Relaxed structures from a DFT study of the aqueous equilibrium [In(NH3)(H2O)5]³⁺ ⇌ [In(NH3)(OH)(H2O)4]²⁺ + H⁺

They can include metastable forms and fragments. Learned potentials proposed many of the starting structures.

A dissolved species (13 H, 1 In, 1 N and 5 O atoms, charge +3, singlet), relaxed in B3LYP-D4 in a continuum of water:
20
pbc="F F F"
In 0.078 0.029 -0.02
N 0.824 1.737 -1.176
H 1.657 2.147 -0.74
H 1.083 1.458 -2.128
H 0.121 2.48 -1.252
O 1.79 -1.245 -0.632
O -1.712 1.11 0.729
O 1.233 0.591 1.785
O -0.588 -1.707 1.178
O -1.08 -0.787 -1.731
H 2.327 -1.6 0.099
H 1.556 -2.008 -1.191
H -2.565 0.762 0.416
H -1.784 1.168 1.699
H 1.315 1.545 1.961
H 0.922 0.187 2.615
H -0.347 -2.579 0.817
H -1.544 -1.741 1.36
H -1.511 -0.124 -2.301
H -1.774 -1.425 -1.486

A dissolved species (15 H, 1 In, 1 N and 6 O atoms, charge +3, singlet), relaxed in B3LYP-D4 in a continuum of water:
23
pbc="F F F"
In -0.055 -0.011 -0.002
N -0.622 2.079 0.328
H 0.023 2.55 0.97
H -1.562 2.145 0.733
H -0.627 2.612 -0.548
O -0.355 -0.23 2.307
O -2.14 -0.88 0.408
O -1.198 -0.123 -2
O 0.51 -2.109 -0.322
O 1.345 0.7 -1.724
O 2.038 0.132 0.931
H 0.129 0.416 2.85
H -0.107 -1.101 2.662
H -2.409 -1.641 -0.134
H -2.279 -1.144 1.333
H -0.799 0.443 -2.683
H -2.14 0.115 -1.971
H 1.446 -2.249 -0.552
H -0.011 -2.576 -0.999
H 1.841 -0.011 -2.165
H 2.009 1.365 -1.475
H 2.78 -0.065 0.334
H 2.181 -0.419 1.719

A dissolved species (13 H, 1 In, 1 N and 5 O atoms, charge +3, singlet), relaxed in B3LYP-D4 in a continuum of water:
20
pbc="F F F"
In -0.005 -0.079 -0.05
N 1.637 -1.175 -1.003
H 1.885 -2.016 -0.469
H 1.387 -1.476 -1.951
H 2.483 -0.599 -1.076
O -1.684 0.973 0.936
O 1.226 0.47 1.714
O 0.522 1.826 -1.065
O -1.413 -0.491 -1.718
O -0.786 -1.883 0.973
H -2.35 1.354 0.337
H -1.424 1.687 1.546
H 0.849 0.222 2.577
H 1.448 1.416 1.778
H 0.13 2.624 -0.667
H 1.474 2.01 -1.156
H -2.255 -0.906 -1.459
H -1.649 0.286 -2.255
H -1.356 -1.711 1.744
H -0.12 -2.53 1.266

A dissolved species (15 H, 1 In, 1 N and 6 O atoms, charge +3, singlet), relaxed in B3LYP-D4 in a continuum of water:
23
pbc="F F F"
In 0.014 -0.053 0.023
N 0.699 2.029 -0.015
H 1.51 2.138 -0.634
H -0.034 2.661 -0.353
H 0.98 2.35 0.917
O -0.691 -2.122 0.189
O -0.791 0.353 -2.127
O 1.875 -0.647 1.247
O -2.231 0.421 0.119
O -0.492 0.033 2.3
O 1.589 -0.931 -1.405
H -1.632 -2.254 -0.025
H -0.193 -2.761 -0.352
H -1.276 -0.391 -2.524
H -0.124 0.609 -2.787
H 2.718 -0.24 0.981
H 1.749 -0.421 2.184
H -2.561 0.82 0.941
H -2.544 0.991 -0.604
H -1.198 -0.576 2.578
H -0.767 0.911 2.615
H 1.25 -1.293 -2.241
H 2.15 -1.629 -1.025

A dissolved species with 12 outer waters (37 H, 1 In, 1 N and 17 O atoms, charge +3, singlet), relaxed in B3LYP-D4 in a continuum of water:
56
pbc="F F F"
In 0.613 0.784 -0.268
N 1.206 2.651 -1.303
H 1.792 3.233 -0.69
H 1.745 2.443 -2.153
H 0.388 3.202 -1.574
O 2.406 -0.28 -1.056
O -1.159 1.752 0.652
O 1.778 1.363 1.574
O 0.244 -1.055 0.86
O -0.665 0.263 -1.971
H 3.035 -0.471 -0.302
H 2.189 -1.144 -1.502
H -1.969 1.158 0.627
H -0.977 1.894 1.611
H 2.21 2.255 1.472
H 1.145 1.436 2.337
H 0.03 -1.86 0.317
H -0.439 -0.998 1.59
H -0.177 0.006 -2.8
H -1.354 -0.438 -1.802
O -2.45 -1.636 -1.37
H -3.026 -1.985 -2.066
H -1.796 -2.347 -1.159
O -0.305 -3.15 -0.729
H 0.396 -3.035 -1.42
H -0.235 -4.06 -0.406
O 3.874 -0.456 1.156
H 3.205 0.118 1.585
H 3.832 -1.3 1.632
O 1.629 -2.425 -2.48
H 1.312 -1.863 -3.229
H 2.294 -3.025 -2.851
O -1.594 -0.792 2.753
H -2.338 -0.56 2.149
H -1.87 -1.58 3.279
O -3.18 0.045 0.693
H -4.117 0.353 0.65
H -3.049 -0.593 -0.046
O -0.307 1.522 3.261
H -0.79 0.659 3.308
H -0.442 1.976 4.106
O 2.871 1.181 -3.406
H 3.734 1.202 -3.846
H 3 0.664 -2.583
O 0.794 -0.419 -4.111
H 1.567 0.199 -4.06
H 0.449 -0.369 -5.015
O 2.874 3.749 1.021
H 2.595 4.498 1.572
H 3.844 3.78 1.028
O -2.306 -2.964 4.278
H -1.565 -3.579 4.404
H -3.004 -3.507 3.878
O -5.786 0.905 0.576
H -5.866 1.862 0.435
H -6.281 0.738 1.394

A dissolved species with 12 outer waters (39 H, 1 In, 1 N and 18 O atoms, charge +3, singlet), relaxed in B3LYP-D4 in a continuum of water:
59
pbc="F F F"
In 0.167 0.201 -0.591
N -0.538 2.226 -0.065
H 0.185 2.755 0.429
H -1.345 2.143 0.565
H -0.844 2.778 -0.875
O 0.352 0.046 1.717
O -1.595 -1.034 0.241
O -1.439 0.109 -2.237
O 0.97 -1.696 -1.267
O 1.227 0.988 -2.522
O 2.389 0.754 -0.161
H 1.13 0.499 2.124
H 0.262 -0.855 2.097
H -2.068 -1.631 -0.405
H -1.315 -1.622 0.988
H -1.219 0.676 -3.012
H -2.309 0.472 -1.925
H 1.927 -1.841 -1.059
H 0.485 -2.56 -1.138
H 0.667 1.516 -3.143
H 1.97 1.55 -2.251
H 2.967 -0.036 -0.266
H 2.538 1.094 0.759
O 0.252 -4.933 1.488
H 1.173 -5.183 1.667
H -0.282 -5.675 1.815
O -0.259 -4.046 -1.052
H -0.076 -4.451 -0.169
H 0.079 -4.674 -1.709
O -2.697 -2.838 -1.4
H -1.907 -3.423 -1.322
H -3.421 -3.33 -0.983
O -0.572 -2.444 2.326
H -0.252 -3.347 2.092
H -1.107 -2.546 3.127
O -2.201 3.552 -2.337
H -2.868 2.889 -2.037
H -2.697 4.358 -2.545
O 2.414 1.629 2.369
H 3.151 1.573 3.022
H 2.04 2.541 2.416
O -3.678 1.425 -1.43
H -4.569 1.162 -1.707
H -3.651 1.339 -0.443
O -3.131 1.06 1.183
H -2.649 0.223 0.989
H -3.792 0.84 1.856
O 3.606 -1.686 -0.646
H 4.254 -1.788 -1.362
H 3.94 -2.227 0.087
O 4.463 1.48 4.193
H 5.339 1.395 3.784
H 4.399 0.716 4.788
O 1.257 4.124 2.385
H 1.376 4.617 1.558
H 0.296 4.091 2.513
O -0.696 2.089 -4.012
H -0.828 2.205 -4.965
H -1.267 2.752 -3.545

A dissolved species (12 H, 1 In, 1 N and 5 O atoms, charge +2, singlet), relaxed in B3LYP-D4 in a continuum of water:
19
pbc="F F F"
In 0.165 -0.087 0.268
N -0.674 -2.127 0.565
H -0.353 -2.778 -0.159
H -0.387 -2.514 1.47
H -1.698 -2.13 0.544
O 1.188 0.051 2.046
O 0.782 1.961 -0.511
O -1.775 0.885 0.939
O 1.896 -0.906 -0.944
O -0.858 -0.151 -1.749
H 1.57 0.936 2.143
H 0.115 2.651 -0.347
H 1.604 2.291 -0.108
H -1.763 1.161 1.872
H -2.025 1.679 0.434
H 1.937 -0.61 -1.87
H 2.77 -0.713 -0.564
H -0.662 0.613 -2.318
H -1.829 -0.211 -1.712

A dissolved species (14 H, 1 In, 1 N and 6 O atoms, charge +2, singlet), relaxed in B3LYP-D4 in a continuum of water:
22
pbc="F F F"
In 0.153 -0.11 0.202
N -0.644 1.015 -1.503
H -1.654 1.162 -1.413
H -0.204 1.937 -1.581
H -0.481 0.522 -2.386
O -0.122 1.905 1.479
O -2.06 -0.12 1.044
O 0.911 -1.146 1.79
O 2.125 1.169 0.119
O -1.045 -1.989 -0.682
O 1.636 -1.154 -1.318
H 0.072 1.765 2.421
H -1.016 2.285 1.456
H -2.136 0.082 1.991
H -2.465 -0.995 0.924
H 0.184 -1.569 2.271
H 1.944 2.058 0.468
H 2.519 1.308 -0.759
H -0.686 -2.832 -0.357
H -1.038 -2.068 -1.65
H 1.438 -2.093 -1.469
H 2.569 -1.133 -1.047

A dissolved species (10 H, 1 In, 1 N and 4 O atoms, charge +2, singlet), relaxed in B3LYP-D4 in a continuum of water:
16
pbc="F F F"
In -0.333 0.18 -0.287
N 0.819 0.753 1.473
H 1.192 1.705 1.386
H 0.245 0.719 2.323
H 1.616 0.121 1.612
O -1.818 1.105 -1.301
O -1.69 -1.195 0.897
O 0.458 -1.727 -1.031
O 1.169 1.045 -1.731
H -2.679 0.811 -0.962
H -2.495 -0.76 1.229
H -1.284 -1.626 1.67
H 0.423 -2.477 -0.41
H 1.364 -1.702 -1.387
H 0.929 1.925 -2.072
H 2.083 1.124 -1.408

A dissolved species (12 H, 1 In, 1 N and 5 O atoms, charge +2, singlet), relaxed in B3LYP-D4 in a continuum of water:
19
pbc="F F F"
In -0.057 0.019 0.321
N 2.038 0.077 1.069
H 2.535 0.913 0.746
H 2.058 0.088 2.093
H 2.581 -0.736 0.763
O -1.956 0.016 -0.927
O 0.856 0.154 -1.747
O -0.995 -0.063 2.15
O -0.119 2.271 0.118
O 0.013 -2.215 -0.051
H -1.954 -0.131 2.027
H 0.228 -0.022 -2.47
H -0.601 -2.724 0.506
H -2.552 0.76 -0.729
H -0.178 2.612 -0.791
H 1.612 -0.437 -1.905
H -2.493 -0.787 -0.815
H -0.17 -2.487 -0.967
H -0.846 2.692 0.608

A dissolved species (12 H, 1 In, 1 N and 5 O atoms, charge +2, singlet), relaxed in B3LYP-D4 in a continuum of water:
19
pbc="F F F"
In -0.191 0.294 0.202
N 0.868 1.983 -0.786
H 0.521 2.882 -0.436
H 0.736 1.982 -1.802
H 1.877 1.957 -0.609
O -1.559 -0.031 -1.576
O 1.227 -1.057 -0.944
O 1.413 0.139 1.79
O -1.515 1.401 1.317
O -0.953 -1.693 1.007
H -2.5 0.123 -1.382
H -1.511 -0.916 -1.977
H 0.996 -2.001 -0.891
H 1.306 -0.859 -1.893
H 1.071 0.122 2.701
H 2.004 -0.63 1.713
H -2.071 0.812 1.849
H -1.457 -2.22 0.363
H -0.265 -2.289 1.352

A dissolved species with 12 outer waters (36 H, 1 In, 1 N and 17 O atoms, charge +2, singlet), relaxed in B3LYP-D4 in a continuum of water:
55
pbc="F F F"
In -0.152 -0.852 0.335
N -0.818 -2.992 0.343
H -0.555 -3.479 -0.517
H -0.385 -3.486 1.135
H -1.837 -3.064 0.445
O 1.072 -1.08 2.051
O 0.441 1.316 0.306
O -1.973 -0.2 1.454
O 1.58 -1.383 -0.999
O -1.265 -0.657 -1.561
H 0.856 -0.403 2.71
H -0.124 1.931 -0.236
H 1.389 1.468 0.036
H -1.766 0.068 2.4
H -2.437 0.577 1.032
H 1.746 -0.717 -1.723
H 2.397 -1.351 -0.444
H -0.978 0.051 -2.195
H -2.263 -0.602 -1.488
O -3.233 1.783 0.16
H -3.768 2.436 0.636
H -2.549 2.29 -0.342
O 0.803 -3.616 2.881
H 0.245 -3.638 3.672
H 0.91 -2.648 2.666
O 3.043 1.562 -0.316
H 3.375 0.776 0.185
H 3.535 2.33 0.011
O -3.791 -2.226 0.874
H -4.523 -2.392 1.487
H -3.241 -1.53 1.297
O -3.911 -0.485 -1.305
H -4.044 -1.151 -0.593
H -3.878 0.372 -0.827
O -0.377 1.274 -3.221
H 0.599 1.09 -3.162
H -0.611 1.264 -4.161
O 0.602 2.208 2.963
H 0.414 3.158 2.999
H 0.533 1.965 2.012
O 2.163 0.587 -2.734
H 2.845 0.403 -3.425
H 2.606 1.092 -2.017
O 3.432 -0.817 0.929
H 4.161 -1.288 1.358
H 2.62 -0.918 1.514
O 3.978 0.012 -4.702
H 4.616 -0.671 -4.439
H 4.526 0.766 -4.971
O -1.385 0.612 3.901
H -0.633 1.218 3.675
H -1.003 -0.078 4.465
O -1.137 2.867 -1.199
H -0.917 2.438 -2.065
H -0.933 3.81 -1.293

A dissolved species with 12 outer waters (38 H, 1 In, 1 N and 18 O atoms, charge +2, singlet), relaxed in B3LYP-D4 in a continuum of water:
58
pbc="F F F"
In -0.02 0.102 -0.684
N -0.633 1.438 -2.329
H -0.838 0.912 -3.182
H -1.47 1.973 -2.081
H 0.104 2.112 -2.552
O 0.024 2.178 0.424
O -2.138 0.371 0.34
O 0.582 -1.261 0.764
O 2.248 0.746 -0.469
O -1.392 -1.494 -1.708
O 1.291 -0.817 -2.536
H 0.21 2.122 1.394
H -0.839 2.645 0.341
H -2.022 0.473 1.327
H -2.71 -0.425 0.25
H -0.174 -1.609 1.277
H 2.457 0.847 0.483
H 2.436 1.606 -0.938
H -0.879 -2.281 -2.019
H -2.072 -1.851 -1.091
H 0.927 -1.658 -2.882
H 2.192 -1.069 -2.219
O 3.727 -1.374 -1.365
H 3.462 -0.533 -0.93
H 4.552 -1.188 -1.838
O -1.588 -2.17 2.425
H -1.7 -1.265 2.809
H -1.476 -2.775 3.174
O 1.892 -3.334 -0.345
H 1.384 -2.6 0.1
H 2.676 -2.871 -0.698
O -2.55 3.057 -0.139
H -3.091 3.499 0.533
H -2.711 2.097 -0.009
O 0.539 1.834 3.088
H 0.856 2.543 3.667
H 1.296 1.205 2.956
O -3.176 -2.163 0.238
H -4.068 -2.538 0.284
H -2.727 -2.353 1.099
O 0.318 -3.408 -2.538
H 0.909 -3.546 -1.748
H 0.146 -4.276 -2.931
O 2.324 0.059 2.227
H 2.972 -0.501 2.679
H 1.678 -0.554 1.759
O 2.585 2.874 -2.046
H 2.473 2.372 -2.892
H 3.466 3.273 -2.096
O 2.04 1.286 -4.217
H 2.794 1.025 -4.766
H 1.781 0.471 -3.729
O -1.831 0.473 2.999
H -2.56 0.891 3.516
H -1.012 0.992 3.176
O -3.895 1.643 4.395
H -4.011 1.277 5.286
H -4.758 1.524 3.968
